Relaxed structures: F-43m LuNiSb(110) on Fd-3m Si(110)

3 cells of LuNiSb(110) on 4 of Si(110), with [1-1-2] along [1-10]; the film is strained by +1.2% and +1.2% in the plane and −0.8% along its normal. The learned potential PET-MAD placed the film on the substrate, for up to three pairs of terminations. DFT then relaxed up to 6 Å on each side of the interface, with the rest of the substrate held and the rest of the film rigid, and the same atoms of each slab alone.

The strained slab of F-43m LuNiSb(110) alone (33 Lu, 33 Ni and 33 Sb atoms), relaxed in r2SCAN+rVV10:
99
Lattice="7.6806 0 0 0 10.862 0 0 0 35.84" pbc="T T F"
Sb 4.764 1.734 6.974
Sb 7.324 5.355 6.974
Sb 2.204 8.976 6.974
Lu 2.181 3.562 7.114
Lu 4.741 7.183 7.114
Lu 7.301 10.803 7.114
Ni 7.293 2.661 7.256
Ni 2.173 6.282 7.256
Ni 4.733 9.902 7.256
Sb 0.932 1.73 9.232
Ni 3.433 2.681 9.249
Lu 6.027 3.559 9.218
Sb 3.492 5.35 9.232
Ni 5.994 6.302 9.249
Lu 0.906 7.18 9.218
Sb 6.053 8.971 9.232
Ni 0.873 9.922 9.249
Lu 3.466 10.8 9.218
Sb 4.755 1.743 11.403
Ni 7.327 2.644 11.411
Lu 2.184 3.563 11.406
Sb 7.315 5.364 11.403
Ni 2.206 6.265 11.411
Lu 4.745 7.184 11.406
Sb 2.194 8.985 11.403
Ni 4.766 9.885 11.411
Lu 7.305 10.805 11.406
Sb 0.923 1.74 13.571
Ni 3.48 2.647 13.573
Lu 6.034 3.556 13.572
Sb 3.483 5.361 13.571
Ni 6.041 6.267 13.573
Lu 0.914 7.177 13.572
Sb 6.044 8.982 13.571
Ni 0.92 9.888 13.573
Lu 3.474 10.797 13.572
Sb 4.763 1.74 15.745
Ni 7.321 2.647 15.747
Lu 2.194 3.556 15.747
Sb 7.324 5.361 15.745
Ni 2.2 6.267 15.747
Lu 4.754 7.177 15.747
Sb 2.203 8.982 15.745
Ni 4.761 9.888 15.747
Lu 7.314 10.797 15.747
Sb 0.923 1.74 17.919
Ni 3.48 2.647 17.921
Lu 6.034 3.556 17.921
Sb 3.483 5.361 17.919
Ni 6.041 6.267 17.921
Lu 0.914 7.177 17.921
Sb 6.044 8.982 17.919
Ni 0.92 9.888 17.921
Lu 3.474 10.797 17.921
Sb 4.763 1.74 20.094
Ni 7.321 2.647 20.096
Lu 2.194 3.556 20.096
Sb 7.324 5.361 20.094
Ni 2.2 6.267 20.096
Lu 4.754 7.177 20.096
Sb 2.203 8.982 20.094
Ni 4.761 9.888 20.096
Lu 7.314 10.797 20.096
Sb 0.923 1.74 22.268
Ni 3.48 2.647 22.27
Lu 6.034 3.556 22.27
Sb 3.483 5.361 22.268
Ni 6.041 6.267 22.27
Lu 0.914 7.177 22.27
Sb 6.044 8.982 22.268
Ni 0.92 9.888 22.27
Lu 3.474 10.797 22.27
Sb 4.76 1.741 24.435
Ni 7.323 2.643 24.441
Lu 2.19 3.558 24.435
Sb 7.32 5.362 24.435
Ni 2.203 6.263 24.441
Lu 4.75 7.179 24.435
Sb 2.199 8.982 24.435
Ni 4.763 9.884 24.441
Lu 7.311 10.8 24.435
Sb 0.933 1.731 26.616
Ni 3.464 2.655 26.606
Lu 6.028 3.557 26.625
Sb 3.494 5.352 26.616
Ni 6.024 6.276 26.606
Lu 0.908 7.178 26.625
Sb 6.054 8.972 26.616
Ni 0.903 9.897 26.606
Lu 3.468 10.798 26.625
Ni 7.283 2.665 28.633
Ni 2.163 6.286 28.633
Ni 4.723 9.907 28.633
Lu 2.203 3.55 28.784
Lu 4.763 7.171 28.784
Lu 7.323 10.792 28.784
Sb 4.778 1.722 28.865
Sb 7.338 5.343 28.865
Sb 2.218 8.963 28.865
